Relaxed structures: I4/mmm In(101) on Pm-3m YPd3(100)

5 cells of In(101) on 3 of YPd3(100), with [1-3-1] along [011]; the film is strained by +4.3% and +0.6% in the plane and −4.0% along its normal. The learned potential PET-MAD placed the film on the substrate, for up to three pairs of terminations. DFT then relaxed up to 6 Å on each side of the interface, with the rest of the substrate held and the rest of the film rigid, and the same atoms of each slab alone.

The interface (In25Pd27Y9), relaxed in r2SCAN+rVV10:
61
Lattice="4.083 4.083 0 -8.1659 4.083 0 0 0 35.84" pbc="T T F"
Y 0 0.004 6.679
Y -4.083 4.087 6.679
Y 0 4.087 6.679
Pd -2.044 2.042 6.919
Pd 2.039 2.042 6.919
Pd -2.044 6.125 6.919
Pd -4.084 2.042 8.764
Pd -0.001 2.042 8.764
Pd -6.126 4.084 8.765
Pd -2.043 4.084 8.765
Pd 2.04 4.084 8.765
Pd -4.084 6.125 8.764
Pd -2.043 2.043 10.828
Pd 2.04 2.043 10.828
Y -4.086 4.083 10.834
Y -0.003 4.083 10.834
Y 4.08 4.083 10.834
Pd -2.043 6.126 10.828
Pd -0.007 2.042 12.861
Pd -6.127 4.08 12.854
Pd -2.039 4.073 12.857
Pd 2.037 4.086 12.859
Pd -4.085 6.122 12.858
Pd 0.005 6.117 12.86
Y -4.079 4.071 14.847
Pd -2.041 2.034 14.942
Pd 2.033 2.044 14.894
Y -0.001 4.075 14.868
Y 4.078 4.084 14.853
Pd -2.038 6.108 14.89
Pd -6.13 4.068 16.877
Pd -4.088 6.103 16.875
Pd 0.029 2.022 16.982
Pd -2.051 4.083 16.975
Pd 2.062 4.061 16.964
Pd -0.03 6.131 16.955
In 0.011 4.108 18.782
In -5.943 5.928 18.771
In -2.264 6.307 18.781
In -3.47 3.42 19.136
In -0.788 0.772 19.184
In -4.279 6.978 21.396
In -2.717 1.551 21.541
In 0.566 2.427 21.542
In -5.376 3.996 21.507
In -1.803 4.769 21.508
In 0.891 0.942 24.238
In -4.826 2.575 24.238
In -1.559 3.392 24.238
In 1.707 4.208 24.238
In -4.009 5.841 24.238
In -0.993 1.473 26.771
In 2.273 2.29 26.771
In -3.443 3.923 26.771
In -0.177 4.74 26.771
In -2.627 7.189 26.771
In -2.874 2.027 29.411
In 0.393 2.844 29.411
In 3.659 3.66 29.411
In -5.323 4.477 29.411
In -2.057 5.294 29.411

The strained slab of I4/mmm In(101) alone (In25), relaxed in r2SCAN+rVV10:
25
Lattice="4.083 4.083 0 -8.1659 4.083 0 0 0 24" pbc="T T F"
In -0.84 0.946 6.807
In -3.289 3.395 6.807
In -0.023 4.212 6.807
In -5.739 5.845 6.807
In -2.473 6.662 6.807
In -2.686 1.528 9.435
In 0.58 2.345 9.435
In -5.136 3.978 9.435
In -1.87 4.795 9.435
In -4.319 7.245 9.436
In -1.324 2.929 11.994
In 1.943 3.746 11.994
In -7.04 4.563 11.994
In -3.773 5.379 11.994
In -0.507 6.196 11.994
In -0.758 1.011 14.527
In -3.207 3.461 14.527
In 0.059 4.277 14.527
In -5.657 5.911 14.527
In -2.391 6.727 14.527
In -2.638 1.565 17.167
In 0.628 2.382 17.167
In -5.088 4.015 17.167
In -1.821 4.831 17.167
In -4.271 7.281 17.167

The interface (In25Pd27Y9), relaxed in r2SCAN+rVV10:
61
Lattice="4.083 4.083 0 -8.1659 4.083 0 0 0 35.84" pbc="T T F"
Pd -4.085 2.044 6.527
Pd -0.002 2.044 6.527
Pd -6.126 4.086 6.527
Pd -2.043 4.086 6.527
Pd 2.039 4.086 6.527
Pd -4.085 6.127 6.527
Y 0 0.003 8.47
Pd -2.042 2.045 8.505
Pd 2.041 2.045 8.505
Y -4.082 4.086 8.47
Y 0.001 4.086 8.47
Pd -2.042 6.128 8.505
Pd -4.083 2.043 10.538
Pd 0 2.043 10.538
Pd -6.125 4.083 10.537
Pd -2.042 4.083 10.537
Pd 2.04 4.083 10.537
Pd -4.083 6.126 10.538
Y -4.087 4.086 12.524
Y -0.003 4.077 12.526
Y -4.078 8.162 12.526
Pd -2.039 2.04 12.561
Pd 2.038 2.039 12.57
Pd -2.044 6.12 12.569
Pd 0.001 2.032 14.614
Pd -4.072 2.053 14.589
Pd -6.139 4.061 14.614
Pd -2.045 4.079 14.605
Pd 2.06 4.088 14.593
Pd -4.102 6.107 14.617
Y 0.045 4.125 16.488
Pd 2.012 2.013 16.648
Y -4.1 4.044 16.564
Y 4.056 4.057 16.573
Pd -2.062 6.087 16.643
Pd -1.995 2.081 16.705
In 0.283 2.078 19.003
In -1.983 4.296 18.984
In -5.958 3.337 19.088
In -4.76 6.236 19.069
In 1.274 5.246 19.196
In -3.961 4.853 21.644
In -1.462 2.541 21.722
In 1.747 3.276 21.68
In -7.414 4.162 21.687
In -0.742 5.815 21.67
In -1.286 1.097 24.426
In -3.736 3.546 24.426
In -0.469 4.363 24.426
In -6.185 5.996 24.426
In -2.919 6.813 24.426
In -3.17 1.628 26.959
In 0.097 2.445 26.959
In -5.62 4.078 26.959
In -2.353 4.894 26.959
In -4.803 7.344 26.959
In -1.784 2.998 29.598
In 1.483 3.815 29.598
In -7.5 4.632 29.598
In -4.233 5.448 29.598
In -0.967 6.265 29.598
